Relaxed structures: amorphous SiO2/HfO2 with an oxide layer of 50% Gd and 50% Sr

Each slab has the added oxide between SiO2 below and HfO2 above. Learned potentials melted, quenched and relaxed it. DFT then relaxed only its middle, for up to 12 steps.

A slab (Gd4Hf24O106Si24Sr4), relaxed in r2SCAN:
162
Lattice="10.5 0 0 0 10.5 0 0 0 29" pbc="T T F"
O 4.016 4.548 5.193
O 1.372 5.433 5.313
O 9.2 5.596 5.265
O 5.059 8.904 5.274
O 6.581 5.103 5.399
O 3.246 7.139 5.373
O 7.426 7.683 5.439
O 7.062 10.428 5.511
O 5.934 2.507 5.557
O 8.515 2.015 5.66
O 2.529 9.743 5.652
O 0.161 3.307 5.833
Si 2.9 5.617 5.781
Si 7.759 6.128 5.848
Si 5.436 4.038 5.865
Si 3.629 8.592 5.945
Si 6.535 8.962 5.94
O 0.315 0.647 5.963
Si 0.003 4.905 5.986
Si 7.073 1.446 6.091
Si 9.963 1.967 6.363
Si 1.467 10.311 6.736
O 2.956 5.472 7.406
O 5.168 4.098 7.48
O 7.894 6.068 7.459
O 0.84 8.974 7.455
O 10.377 5.223 7.585
O 3.792 8.636 7.581
O 6.391 8.9 7.579
O 7.075 1.338 7.709
O 2.117 0.875 7.81
O 5.305 6.587 7.939
O 9.82 1.981 7.983
Si 4.356 5.309 8.204
O 4.625 1.343 8.289
Si 5.158 8.145 8.322
Si 9.157 5.873 8.438
Si 6.074 1.297 8.939
Si 3.13 1.397 8.944
O 9.653 7.376 8.896
Si 0.172 8.667 8.925
O 9.864 10.083 9.234
Si 9.814 1.184 9.401
O 2.64 2.912 9.405
O 8.633 4.976 9.656
O 4.383 5.107 9.81
O 6.321 0.02 9.887
O 5.166 8.283 9.917
O 6.254 2.549 9.983
O 1.272 8.446 10.049
O 3.184 0.596 10.337
O 0.506 1.785 10.348
O 8.569 1.466 10.41
Si 1.613 2.971 10.683
O 0.77 4.375 10.867
Si 5.891 9.354 10.928
Si 7.322 2.189 11.176
Si 8.11 5.035 11.165
Si 5.006 5.185 11.323
O 6.639 5.698 11.344
Gd 2.334 9.41 11.594
O 8.078 3.534 11.764
O 7.053 8.771 11.861
O 4.706 9.834 11.929
O 9.298 5.835 12.028
O 2.245 2.594 12.115
O 4.893 3.82 12.121
O 4.157 6.36 12.057
Gd 4.402 1.681 12.188
Si 0.387 5.173 12.266
O 6.686 1.394 12.373
O 1.481 6.356 12.493
Sr 9.94 1.973 12.794
O 0.756 10.284 12.823
Si 2.977 6.601 13.177
Gd 8.217 7.657 13.281
O 3.108 8.197 13.428
O 0.266 4.168 13.483
O 3.825 0.776 14.132
Gd 5.069 9.175 14.078
O 9.949 8.421 14.277
Si 0.157 9.867 14.279
Sr 2.417 3.473 14.539
O 3.224 5.707 14.471
O 9.482 0.494 14.61
O 6.729 7.876 14.779
O 1.209 10.271 15.486
Hf 3.058 0.502 16.009
O 4.205 9.286 16.067
O 0.973 2.483 16.225
Hf 9.935 1.136 16.505
O 8.46 2.374 16.545
Sr 4.405 6.029 16.541
O 3.76 2.302 16.587
Sr 7.743 8.407 17.299
O 9.405 10.084 17.649
O 2.63 4.685 17.811
O 6.17 4.639 17.875
O 2.839 10.302 17.896
Hf 0.934 3.442 18.049
O 9.633 4.486 18.004
O 6.06 9.985 18
O 6.082 2.178 18.132
Hf 7.79 3.228 18.192
O 5.699 7.3 18.21
Hf 4.387 8.897 18.153
Hf 4.303 3.099 18.431
O 3.21 7.276 18.372
O 10.401 1.795 18.507
O 2.39 2.409 18.97
O 8.088 6.86 19.144
O 0.712 6.905 19.371
Hf 6.281 0.677 19.549
Hf 2.419 5.908 19.507
Hf 6.335 5.866 19.474
Hf 9.546 0.266 19.552
O 8.051 1.742 19.55
Hf 9.659 5.767 19.586
Hf 2.671 0.604 19.69
O 4.483 1.699 19.881
O 4.389 4.755 19.907
O 0.896 4.42 20.001
O 7.83 4.462 20.019
O 4.288 9.669 20.035
O 7.857 9.762 20.088
O 0.907 10.091 20.085
O 2.633 0.474 21.691
O 6.136 0.473 21.689
O 9.632 0.473 21.694
O 2.634 5.722 21.68
O 6.136 5.723 21.679
O 9.634 5.722 21.678
O 2.634 3.193 21.878
O 6.132 3.194 21.879
O 9.633 3.195 21.88
O 2.634 8.448 21.883
O 6.133 8.447 21.883
O 9.634 8.447 21.884
Hf 0.884 4.308 22.16
Hf 4.383 4.307 22.163
Hf 7.882 4.309 22.161
Hf 0.884 9.561 22.176
Hf 4.385 9.56 22.173
Hf 7.884 9.561 22.174
Hf 2.633 1.724 23.273
Hf 6.133 1.722 23.272
Hf 9.632 1.726 23.274
Hf 2.633 6.969 23.265
Hf 6.133 6.97 23.265
Hf 9.633 6.968 23.265
O 4.388 0.426 23.647
O 7.881 0.427 23.65
O 0.883 5.673 23.635
O 4.385 5.673 23.636
O 7.886 5.674 23.636
O 0.884 0.428 23.65
O 0.884 2.87 23.69
O 4.382 2.868 23.694
O 7.881 2.87 23.691
O 0.884 8.114 23.694
O 4.382 8.114 23.695
O 7.881 8.114 23.694

A slab (Gd4Hf24O106Si24Sr4), relaxed in r2SCAN:
162
Lattice="10.5 0 0 0 10.5 0 0 0 29" pbc="T T F"
O 6.726 3.791 5.048
O 4.233 2.712 5.118
O 1.91 1.123 5.508
O 9.252 4.657 5.544
Si 5.255 3.833 5.733
O 4.84 5.424 5.712
O 0.233 6.815 5.861
O 0.331 9.541 5.883
Si 3.357 1.663 6.034
Si 7.985 3.82 6.076
O 4.16 0.255 6.262
O 8.543 8.26 6.337
O 8.288 2.269 6.395
Si 10.364 5.351 6.5
Si 10.164 8.204 6.496
Si 1.011 0.326 6.609
O 1.026 4.237 6.642
O 6.202 9.382 6.736
O 4.175 7.852 6.868
Si 4.406 6.244 7.078
Si 4.647 9.438 7.115
O 10.489 1.35 7.314
O 2.946 2.609 7.315
O 5.408 3.419 7.33
Si 7.622 9.087 7.39
O 7.623 4.59 7.466
O 3.037 5.492 7.468
Si 8.918 1.454 7.633
Si 2.288 4.052 7.644
O 8.337 10.475 7.726
O 1.908 10.267 7.833
O 9.9 5.67 8.032
O 10.433 8.205 8.11
Si 6.268 4.406 8.319
O 5.475 5.844 8.286
O 4.267 9.809 8.656
O 7.386 8.302 8.775
O 8.599 2.178 9.03
Si 10.288 6.881 9.038
O 1.967 3.834 9.213
Si 2.797 10.251 9.157
O 2.836 1.225 9.831
O 6.195 3.787 9.784
O 1.173 6.795 9.897
Si 1.957 2.59 10.239
O 9.076 7.012 10.159
Si 9.461 2.772 10.321
Si 7.679 7.899 10.296
O 2.288 9.241 10.333
O 0.454 1.987 10.422
O 9.741 4.299 10.518
O 3.759 7.046 10.693
Si 2.259 7.639 10.827
O 6.423 7.247 11.07
O 8.175 9.181 11.17
Gd 5.049 3.353 11.525
O 8.615 2.204 11.597
O 2.775 2.991 11.572
Si 4.972 6.877 11.845
Sr 10.21 5.901 12.168
O 5.069 5.317 12.269
O 1.661 7.59 12.312
Sr 2.642 0.594 12.476
O 5.01 1.181 12.566
Si 8.35 9.347 12.765
O 9.29 0.143 13.07
Si 8.759 1.693 13.099
O 4.571 7.853 13.069
O 8.947 7.99 13.419
O 6.878 9.697 13.395
Si 6.056 0.613 13.66
O 7.23 1.791 13.681
O 9.712 2.563 14.084
Gd 2.662 8.131 14.341
O 10.36 6.076 14.559
O 2.429 10.266 14.61
Si 9.736 7.527 14.878
O 0.48 8.529 15.075
O 5.54 0.493 15.168
Si 9.245 2.598 15.708
O 7.864 3.478 15.835
Sr 6.35 8.703 15.934
O 8.653 7.719 16.041
O 9.145 1.006 16.107
Gd 5.797 2.628 16.057
Sr 1.5 5.059 16.137
O 3.895 3.715 16.207
O 3.07 7.274 16.286
Gd 0.887 10.341 16.253
O 10.178 3.564 16.59
O 6.228 3.951 17.829
Hf 8.43 4.39 17.759
O 7.461 6.173 17.771
O 0.4 1.309 17.918
O 7.635 9.38 17.917
O 2.36 9.638 17.863
O 5.206 1.802 18.032
O 10.028 5.893 17.999
O 10.196 9.247 17.972
O 4.914 9.254 17.989
O 4.759 6.017 18.123
Hf 4.046 4.065 18.159
Hf 8.83 7.634 18.248
Hf 3.61 7.654 18.181
Hf 8.914 0.515 18.327
O 8.252 2.397 18.285
O 2.304 5.138 18.428
Hf 3.664 0.57 18.64
O 2.785 2.476 18.686
Hf 6.585 2.548 19.536
Hf 6.276 5.894 19.515
O 2.089 7.576 19.479
Hf 1.025 2.128 19.586
Hf 0.831 5.835 19.563
Hf 1.017 9.321 19.569
Hf 6.294 9.324 19.594
O 7.371 0.602 19.729
O 7.691 4.356 19.75
O 7.459 7.616 19.776
O 0.096 3.957 19.948
O 2.183 0.439 20.036
O 4.999 4.018 20.044
O 4.916 7.617 20.038
O 10.134 7.584 19.996
O 4.866 0.328 20.131
O 10.088 0.481 20.066
O 0.864 2.286 21.691
O 6.114 2.288 21.691
O 0.862 5.776 21.693
O 6.113 5.779 21.693
O 0.86 9.277 21.689
O 6.11 9.282 21.687
O 3.586 2.279 21.891
O 8.835 2.28 21.885
O 3.584 5.776 21.892
O 8.834 5.779 21.889
O 3.581 9.274 21.885
O 8.833 9.28 21.879
Hf 4.695 0.526 22.173
Hf 9.947 0.53 22.171
Hf 4.701 4.028 22.179
Hf 9.95 4.029 22.175
Hf 4.696 7.526 22.175
Hf 9.947 7.529 22.172
Hf 2.112 2.276 23.279
Hf 7.362 2.278 23.275
Hf 2.11 5.774 23.28
Hf 7.362 5.779 23.278
Hf 2.109 9.273 23.276
Hf 7.361 9.278 23.271
O 0.814 0.53 23.645
O 6.065 0.532 23.644
O 0.813 7.526 23.648
O 6.066 7.533 23.646
O 3.254 0.521 23.698
O 8.506 0.526 23.696
O 0.817 4.029 23.653
O 3.26 4.024 23.705
O 6.068 4.032 23.654
O 8.509 4.027 23.699
O 3.255 7.526 23.703
O 8.506 7.532 23.697

A slab (Gd4Hf24O106Si24Sr4), relaxed in r2SCAN:
162
Lattice="10.5 0 0 0 10.5 0 0 0 30" pbc="T T F"
O 2.177 1.953 5.441
O 4.917 3.121 5.703
O 10.025 1.533 5.859
O 7.594 2.522 5.956
O 1.139 9.95 5.961
O 7.888 10.375 6.088
Si 1.027 1.058 6.22
Si 3.613 2.255 6.214
O 4.228 0.771 6.388
Si 8.544 1.323 6.504
Si 6.32 3.353 6.54
O 6.665 4.953 6.548
O 7.317 7.693 6.486
O 0.892 7.412 6.7
O 9.104 5.886 6.821
O 3.289 8.769 6.839
O 0.946 4.78 7.042
Si 1.653 8.799 7.008
Si 7.544 6.204 7.128
Si 7.343 9.203 7.088
Si 0.102 6.146 7.35
Si 4.272 9.977 7.358
O 3.107 3.1 7.514
O 5.803 9.532 7.48
O 1.308 1.248 7.825
O 6.145 2.661 8.019
Si 2.081 4.221 8.05
O 8.712 1.345 8.149
O 3.034 5.487 8.405
O 8.376 9.32 8.368
O 1.35 9.315 8.55
O 3.615 0.023 8.743
O 7.179 6.339 8.707
Si 2.012 0.276 8.937
O 10.498 6.438 8.93
Si 8.544 0.18 9.273
O 1.451 3.596 9.405
Si 6.157 3.306 9.539
O 5.532 4.773 9.72
O 4.705 7.121 9.654
Si 3.362 6.215 9.848
O 7.082 0.331 9.945
Si 6.112 6.313 9.908
O 7.685 3.516 10.034
O 2.153 7.24 10.199
O 1.769 1.076 10.323
O 9.688 10.361 10.323
O 9.861 2.339 10.379
Si 0.599 6.792 10.39
Si 0.962 2.496 10.475
O 5.459 2.235 10.574
O 10.351 7.981 11.106
Si 6.435 1.048 11.209
Si 8.603 2.923 11.212
O 3.449 5.33 11.213
O 0.524 5.504 11.344
O 6.681 6.969 11.262
Si 9.736 9.37 11.621
O 7.705 1.782 11.99
O 1.178 3.05 11.994
O 8.2 9.047 12.04
O 5.546 0.29 12.259
O 9.181 3.925 12.308
Si 0.263 4.373 12.457
Si 7.431 7.684 12.57
O 5.438 4.299 12.686
Si 4.047 5.066 12.723
O 0.144 10.052 12.717
Gd 4.174 2.176 12.931
Sr 4.09 8.942 12.889
O 8.432 6.635 13.206
O 2.836 0.487 13.5
O 4.12 6.486 13.55
O 3.084 4.09 13.609
O 6.358 8.258 13.657
O 0.432 4.782 13.964
Hf 0.978 0.646 14.18
O 9.543 1.478 14.462
O 5.54 2.138 14.457
Gd 7.314 0.947 14.562
Gd 9.381 6.035 15.016
Sr 6.144 4.308 15.145
O 2.073 6.657 15.244
Si 3.652 6.684 15.16
O 4.393 8.119 15.433
O 8.47 9.162 15.374
O 1.255 2.208 15.482
O 1.038 9.829 15.596
Gd 2.013 4.311 15.679
Hf 6.503 8.467 15.764
O 7.794 2.628 16.114
O 4.165 5.422 16.104
O 7.353 6.532 16.102
O 6.178 10.366 16.102
Hf 9.79 2.475 16.177
O 10.232 7.264 16.44
O 10.353 4.4 16.504
Hf 9.942 9.222 16.678
Sr 3.104 9.515 16.931
O 3.46 2.987 17.435
O 9.876 0.848 17.465
O 5.873 8.166 17.829
O 2.086 5.471 18.032
O 1.138 8.397 18.029
Hf 0.303 6.361 18.13
O 8.656 8.474 18.141
O 5.793 5.289 18.207
Hf 7.291 6.511 18.166
Hf 3.941 4.699 18.329
Sr 6.873 1.586 18.379
O 8.992 5.661 18.551
O 4.625 0.152 18.849
O 1.976 0.287 19.02
Hf 3.436 1.767 19.095
Hf 0.127 1.476 19.322
O 8.974 2.629 19.401
O 1.645 2.855 19.416
O 5.025 3.071 19.4
Hf 5.378 8.898 19.617
O 3.459 8.169 19.76
Hf 1.553 8.925 19.869
O 0.153 7.278 20.04
Hf 8.595 8.991 20.019
O 7.025 10.097 19.963
O 7.025 7.394 20.056
O 10.265 10.106 20.112
O 3.508 4.849 20.597
O 0.024 4.631 20.933
O 7.04 4.694 20.861
O 3.466 2.138 21.166
O 6.969 2.231 21.232
O 0.096 2.128 21.257
Hf 5.388 3.599 21.345
Hf 8.728 3.57 21.253
Hf 1.719 3.641 21.363
O 1.752 8.042 21.762
O 5.254 8.041 21.757
O 8.767 8.038 21.761
Hf 0.024 6.505 21.961
Hf 3.524 6.508 21.959
Hf 7.029 6.506 21.959
O 1.757 0.113 22.439
O 5.263 0.114 22.427
O 8.757 0.109 22.442
O 1.773 5.519 22.458
O 5.274 5.522 22.456
O 8.773 5.515 22.466
Hf 0.003 1.211 22.986
Hf 3.505 1.214 22.976
Hf 7.006 1.213 22.988
O 1.763 2.549 23.141
O 5.262 2.549 23.143
O 8.764 2.545 23.159
Hf 1.76 8.945 23.568
Hf 5.261 8.95 23.562
Hf 8.763 8.941 23.569
O 0.014 7.69 23.706
O 3.514 7.694 23.7
O 7.014 7.696 23.697
O 0.009 10.131 24.288
O 3.516 10.136 24.279
O 7.003 10.134 24.288

A slab (Gd4Hf24O106Si24Sr4), relaxed in r2SCAN:
162
Lattice="10.5 0 0 0 10.5 0 0 0 29" pbc="T T F"
O 7.251 0.693 5.229
O 4.544 0.043 5.313
O 0.292 7.362 5.26
O 9.718 9.804 5.345
O 1.915 9.595 5.385
O 3.735 7.748 5.454
O 5.562 2.706 5.703
O 0.119 4.393 5.678
Si 0.486 8.895 5.83
Si 3.477 9.357 5.835
Si 5.759 1.071 5.866
Si 8.717 0.44 5.961
O 9.642 1.796 5.96
O 4.323 5.068 5.96
Si 0.344 5.976 6.157
Si 3.5 6.407 6.416
Si 5.507 4.121 6.575
O 1.92 6.02 6.634
Si 10.071 3.192 6.672
O 6.832 5.11 6.707
O 9.479 6.137 7.086
O 8.721 3.647 7.437
O 8.28 10.356 7.433
O 5.866 0.78 7.463
O 0.529 8.757 7.464
O 3.595 9.379 7.463
Si 8.234 5.179 7.574
O 4.152 6.838 7.843
O 6.113 8.684 7.849
O 0.654 3.058 7.888
O 5.189 3.599 8.083
Si 6.819 10.139 8.116
Si 4.563 8.34 8.268
O 0.574 0.648 8.46
Si 0.458 9.596 8.836
O 7.429 5.191 9.023
Si 0.694 2.097 9.168
Si 6.13 4.171 9.373
O 9.613 9.318 9.678
O 6.857 10.209 9.743
O 1.724 9.206 9.774
O 4.377 8.383 9.855
O 9.887 2.483 10.048
O 1.974 2.265 10.144
O 6.856 2.892 10.107
O 5.218 4.841 10.49
O 8.869 7.105 10.835
Si 9.351 8.614 11.102
Si 6.751 10.043 11.35
Si 4.4 8.112 11.426
Si 1.677 9.415 11.367
Si 9.755 3.113 11.527
O 9.325 4.644 11.534
Si 6.944 2.54 11.659
Si 1.96 1.999 11.79
O 1.474 0.404 11.89
O 6.387 1.041 11.914
O 0.325 8.591 11.871
O 8.204 9.49 11.892
Si 8.615 6.021 12.03
O 4.67 6.682 11.972
O 2.95 8.648 12.022
O 5.557 9.148 11.995
O 8.485 2.338 12.211
Si 5.509 5.181 12.16
O 0.612 2.811 12.34
O 7.045 5.888 12.305
O 3.248 2.249 12.619
O 6.184 3.53 12.605
O 9.309 6.595 13.337
O 4.681 5.054 13.62
O 1.761 5.211 13.788
Gd 0.826 7.224 14.002
Sr 4.88 1.551 14.165
Si 3.25 5.434 14.427
O 0.025 9.208 14.683
O 6.661 9.887 14.666
Sr 8.59 1.037 14.78
Sr 8.348 8.124 14.933
O 3.492 10.285 14.903
O 3.22 6.997 14.998
Gd 4.97 8.668 15.239
Gd 1.493 10.427 15.618
O 3.255 4.38 15.683
O 0.303 1.857 15.77
O 6.765 2.272 15.782
Sr 5.876 4.593 15.781
O 10.485 6.452 15.85
Gd 0.933 4.221 15.851
O 6.539 6.983 15.896
O 9.493 3.647 17.29
O 8.62 8.461 17.43
O 1.646 8.351 17.467
O 4.906 8.376 17.497
O 4.985 0.585 17.641
O 8.6 0.837 17.583
O 4.96 3.086 17.645
O 1.673 5.738 17.65
O 1.698 0.585 17.743
Hf 6.664 1.774 17.696
O 1.741 3.082 17.682
O 5.045 5.821 17.708
O 8.519 5.991 17.771
Hf 10.313 7.097 17.776
Hf 10.409 1.931 17.894
Hf 6.831 7.128 17.881
Hf 3.296 7.087 17.969
Hf 3.368 1.919 18.2
O 7.049 3.379 18.91
Hf 8.594 9.79 19.048
Hf 8.773 4.487 19.078
Hf 5.08 9.702 19.144
Hf 1.618 4.45 19.24
Hf 5.17 4.47 19.184
Hf 1.547 9.636 19.173
O 6.825 8.62 19.252
O 10.325 8.577 19.279
O 3.308 8.527 19.422
O 6.822 0.588 19.53
O 10.344 0.565 19.546
O 10.429 3.254 19.528
O 10.424 5.851 19.532
O 3.39 3.322 19.594
O 3.343 5.847 19.606
O 6.785 5.825 19.612
O 3.384 0.566 19.656
O 8.61 9.948 21.249
O 1.613 4.698 21.253
O 5.113 4.696 21.251
O 8.61 4.698 21.254
O 1.614 9.949 21.25
O 5.111 9.945 21.252
O 1.613 1.975 21.446
O 5.112 1.972 21.446
O 8.611 1.974 21.445
O 1.611 7.223 21.444
O 5.112 7.22 21.446
O 8.611 7.223 21.445
Hf 3.361 0.858 21.737
Hf 6.861 0.857 21.736
Hf 10.362 0.86 21.733
Hf 3.36 6.107 21.734
Hf 6.861 6.107 21.737
Hf 10.361 6.109 21.737
Hf 1.613 3.443 22.837
Hf 5.113 3.442 22.835
Hf 8.612 3.443 22.837
Hf 1.613 8.693 22.833
Hf 5.112 8.691 22.835
Hf 8.612 8.693 22.833
O 3.363 4.734 23.208
O 6.859 4.734 23.209
O 10.362 4.737 23.21
O 3.361 9.984 23.209
O 6.862 9.984 23.208
O 10.361 9.986 23.203
O 3.362 2.293 23.264
O 6.862 2.293 23.262
O 10.362 2.295 23.261
O 3.361 7.543 23.259
O 6.862 7.543 23.262
O 10.362 7.546 23.261

A slab (Gd4Hf24O106Si24Sr4), relaxed in r2SCAN:
162
Lattice="10.5 0 0 0 10.5 0 0 0 29" pbc="T T F"
O 6.674 5.241 5.145
O 9.338 4.465 5.285
O 5.724 2.921 5.389
O 8.583 6.984 5.374
O 5.652 0.36 5.519
O 3.814 4.537 5.6
O 0.122 8.522 5.617
O 7.84 9.416 5.613
O 0.932 2.723 5.662
Si 5.435 4.437 5.844
Si 8.158 5.497 5.774
O 5.369 8.294 5.765
O 1.144 0.239 5.859
O 3.397 1.702 5.952
O 3.029 6.829 5.981
Si 9.041 8.372 6.031
Si 5.002 1.686 6.135
Si 0.051 3.935 6.239
Si 6.322 9.556 6.179
Si 1.845 1.586 6.362
O 1.177 5.092 6.462
O 2.973 9.179 6.506
Si 1.333 9.261 6.463
Si 2.759 5.348 6.563
Si 4.019 7.942 6.597
O 5.596 4.886 7.406
O 8.157 5.403 7.402
O 9.838 3.473 7.634
O 5.412 1.902 7.68
O 8.956 8.503 7.653
O 6.14 9.698 7.797
O 1.737 1.59 7.982
O 4.577 7.365 8.033
O 0.969 8.95 8.02
O 3.217 5.222 8.145
Si 8.679 4.283 8.452
Si 4.744 5.787 8.459
O 9.903 0.354 8.715
Si 9.995 9.21 8.665
O 7.448 3.324 8.911
Si 6.221 2.25 9.027
Si 0.978 1.007 9.313
Si 6.2 9.927 9.376
O 6.974 0.876 9.52
O 9.176 5.066 9.79
O 2.046 10.338 9.932
O 4.885 5.735 10.043
O 4.713 10.136 9.959
O 9.783 8.64 10.136
O 7.088 8.815 10.125
O 5.225 2.671 10.222
O 0.512 2.008 10.419
O 3.521 7.989 10.65
Si 3.317 9.624 10.649
Sr 8.841 1.57 11.143
Si 8.435 8.658 11.07
Si 4.078 6.575 11.219
Si 9.034 5.654 11.313
O 8.441 7.134 11.596
Si 5.316 2.519 11.857
O 7.738 4.831 11.923
O 2.766 5.9 11.905
O 10.489 5.518 12.006
O 8.46 9.828 12.137
O 3.319 9.947 12.234
O 6.615 1.744 12.345
O 5.342 6.589 12.298
O 5.297 4.062 12.413
O 3.919 2.021 12.551
Si 6.34 5.286 12.673
Si 1.374 5.92 12.844
Si 3.348 0.679 13.349
O 1.199 7.341 13.598
O 1.871 0.902 13.92
O 1.657 4.75 13.924
Sr 6.92 10.406 13.956
O 6.58 5.312 14.248
O 4.456 0.187 14.412
Sr 3.977 4.057 14.576
Sr 3.639 8.292 14.656
O 6.222 8.287 14.669
Gd 0.152 7.952 15.552
Hf 6.627 6.763 15.657
O 9.521 9.899 15.683
Gd 0.738 0.969 15.768
Gd 0.811 4.476 15.953
O 4.633 6.295 15.986
O 8.726 6.551 15.986
O 2.429 2.925 16.067
O 9.747 2.857 16.078
O 1.979 9.446 16.306
O 1.833 6.595 16.366
O 6.984 7.747 17.539
Hf 3.368 6.195 17.627
O 4.55 4.334 17.701
O 7.378 4.648 17.724
O 4.379 1.046 17.78
O 1.802 1.131 17.801
O 9.908 7.954 17.826
O 4.127 8.171 17.845
Gd 8.563 9.703 17.754
O 9.604 1.13 17.937
Hf 8.775 3.043 17.865
O 2.077 4.566 17.91
O 9.958 4.769 17.89
Hf 3.085 9.94 17.925
Hf 3.091 2.793 18.03
Hf 8.498 6.324 18.122
O 6.985 2.406 18.764
O 6.761 9.87 19.035
Hf 5.854 4.537 19.201
Hf 5.707 8.036 19.226
O 1.8 6.553 19.296
O 1.697 9.706 19.339
Hf 5.655 1.022 19.356
Hf 0.491 1.086 19.376
Hf 0.764 4.707 19.436
Hf 0.551 8.068 19.462
O 1.714 2.822 19.598
O 4.502 6.212 19.57
O 6.984 6.342 19.559
O 9.692 2.932 19.742
O 4.521 2.829 19.796
O 4.374 9.82 19.818
O 9.702 9.808 19.823
O 9.738 6.346 19.857
O 0.353 1.076 21.442
O 5.601 1.067 21.438
O 0.346 4.585 21.439
O 5.595 4.571 21.433
O 0.354 8.09 21.45
O 5.603 8.066 21.441
O 3.072 1.074 21.634
O 8.322 1.075 21.638
O 3.066 4.574 21.625
O 8.319 4.58 21.632
O 3.073 8.077 21.637
O 8.325 8.079 21.645
Hf 4.182 2.825 21.915
Hf 9.432 2.829 21.919
Hf 4.186 6.323 21.916
Hf 9.437 6.329 21.928
Hf 4.188 9.824 21.921
Hf 9.441 9.829 21.933
Hf 1.599 1.078 23.027
Hf 6.848 1.072 23.026
Hf 1.598 4.577 23.022
Hf 6.844 4.573 23.021
Hf 1.604 8.079 23.032
Hf 6.849 8.072 23.029
O 0.298 2.836 23.393
O 2.742 2.828 23.444
O 5.547 2.824 23.391
O 7.989 2.825 23.444
O 0.305 6.333 23.402
O 2.748 6.323 23.443
O 5.551 6.316 23.394
O 0.304 9.837 23.413
O 2.747 9.829 23.45
O 5.552 9.82 23.399
O 7.994 6.322 23.453
O 7.994 9.825 23.455

A slab (Gd4Hf24O106Si24Sr4), relaxed in r2SCAN:
162
Lattice="10.5 0 0 0 10.5 0 0 0 29" pbc="T T F"
O 9.456 5.36 5.189
O 6.75 5.894 5.21
O 4.896 7.964 5.185
O 4.37 0.25 5.485
O 0.571 7.324 5.485
O 1.628 4.806 5.571
O 4.18 5.397 5.643
O 2.514 9.02 5.587
Si 5.356 6.507 5.804
O 3.513 2.834 5.93
Si 0.357 5.767 5.924
Si 4.083 9.208 5.909
O 0.042 10.028 5.939
O 6.089 2.103 5.952
Si 8.049 5.33 6.016
Si 1.043 8.726 6.146
Si 3.06 4.377 6.244
Si 4.574 1.642 6.303
O 7.927 3.803 6.524
O 8.487 1.21 6.721
Si 7.349 2.369 6.933
Si 9.803 0.37 7.143
O 8.207 6.273 7.336
O 5.62 6.753 7.387
O 0.142 5.611 7.545
O 4.476 9.098 7.49
O 1.114 8.47 7.738
O 0.369 1.413 7.848
O 4.504 1.344 7.908
O 2.906 4.525 7.867
Si 4.758 7.742 8.324
O 9.441 9.755 8.272
O 6.78 2.412 8.469
Si 9.351 6.058 8.45
O 3.315 7.041 8.49
Si 0.017 8.71 8.896
Si 5.557 1.515 9.1
Si 2.981 5.588 9.139
O 9.572 7.453 9.251
Si 0.12 1.925 9.431
O 0.909 3.306 9.539
O 6.2 0.117 9.639
O 5.7 7.998 9.588
O 9.456 5.026 9.671
O 1.545 5.744 9.885
O 9.098 2.121 10.09
O 4.695 2.244 10.26
Si 0.432 4.62 10.332
O 0.84 8.922 10.271
O 4.083 5.35 10.36
Si 5.442 9.379 10.387
O 0.905 0.968 10.464
O 3.854 9.69 10.473
Si 0.799 10.148 11.346
Si 8.262 2.546 11.469
O 8.162 4.141 11.642
O 6.714 2.102 11.701
Si 5.106 2.349 11.824
O 0.342 4.639 11.907
Si 4.563 5.28 11.934
Sr 10.243 7.136 11.93
O 5.769 9.119 11.946
O 9.815 9.873 11.971
O 6.112 5.604 12.297
O 4.435 3.717 12.388
Hf 3.855 9.89 12.506
O 1.85 10.091 12.545
O 9.045 1.743 12.687
O 4.497 1.214 12.792
Si 7.649 5.162 12.842
O 3.763 6.34 12.902
O 8.202 6.677 12.945
Si 9.11 0.171 13.225
O 1.384 7.359 13.584
O 7.833 9.819 13.696
Gd 6.357 7.88 13.885
Sr 0.097 3.523 14.102
O 8.098 4.33 14.143
Si 2.567 6.432 14.093
O 4.296 9.181 14.235
O 2.306 4.84 14.392
O 10.054 0.144 14.541
O 5.497 3.149 15.139
O 6.097 6.209 15.335
Sr 1.536 9.302 15.27
Sr 5.161 0.766 15.363
Hf 3.839 4.008 15.514
O 3.017 7.08 15.545
O 7.421 1.089 15.813
Hf 8.466 9.927 15.834
O 7.016 8.567 15.929
O 2.944 2.407 16.1
O 9.73 2.693 16.137
Gd 7.526 3.351 16.064
O 10.048 8.38 16.304
Hf 6.771 6.76 17.076
O 3.807 4.943 17.21
O 8.727 5.752 17.366
Hf 3.169 6.875 17.547
O 8.979 0.079 17.65
O 4.463 0.671 17.636
O 1.265 0.529 17.673
O 6.593 4.652 17.697
O 1.27 6.088 17.776
Hf 10.026 7.195 17.844
Hf 9.989 1.865 17.85
O 5.091 7.406 18.025
Hf 2.864 1.774 18.062
O 2.595 8.659 18.241
O 0.986 3.06 18.372
O 8.02 8.015 18.374
O 8.49 2.905 18.644
Gd 4.848 9.608 19.091
Gd 4.941 4.638 19.185
Hf 8.307 4.759 19.178
O 3.242 3.258 19.326
Hf 1.553 4.672 19.319
Hf 1.326 9.825 19.33
O 10.362 8.46 19.356
Hf 8.509 9.67 19.37
O 6.758 0.054 19.73
O 10.151 5.541 19.73
O 3.143 5.951 19.678
O 3.029 0.428 19.793
O 10.164 0.546 19.828
O 6.769 5.767 19.908
O 1.437 4.511 21.442
O 4.944 4.512 21.444
O 8.438 4.508 21.445
O 1.437 9.761 21.442
O 4.947 9.761 21.443
O 8.438 9.759 21.446
O 1.436 1.785 21.634
O 4.939 1.786 21.636
O 8.436 1.784 21.642
O 1.439 7.036 21.634
O 4.941 7.036 21.637
O 8.439 7.035 21.64
Hf 3.189 0.672 21.925
Hf 6.688 0.669 21.931
Hf 10.186 0.669 21.928
Hf 3.189 5.922 21.926
Hf 6.69 5.919 21.93
Hf 10.188 5.92 21.927
Hf 1.438 3.256 23.024
Hf 4.939 3.255 23.026
Hf 8.438 3.255 23.029
Hf 1.44 8.506 23.024
Hf 4.942 8.506 23.026
Hf 8.441 8.505 23.029
O 3.187 2.108 23.45
O 3.187 4.548 23.395
O 6.688 4.546 23.403
O 10.187 4.548 23.4
O 3.19 9.798 23.394
O 6.689 9.796 23.404
O 10.189 9.798 23.401
O 6.686 2.105 23.456
O 10.189 2.107 23.453
O 3.19 7.358 23.451
O 6.69 7.355 23.455
O 10.192 7.357 23.452
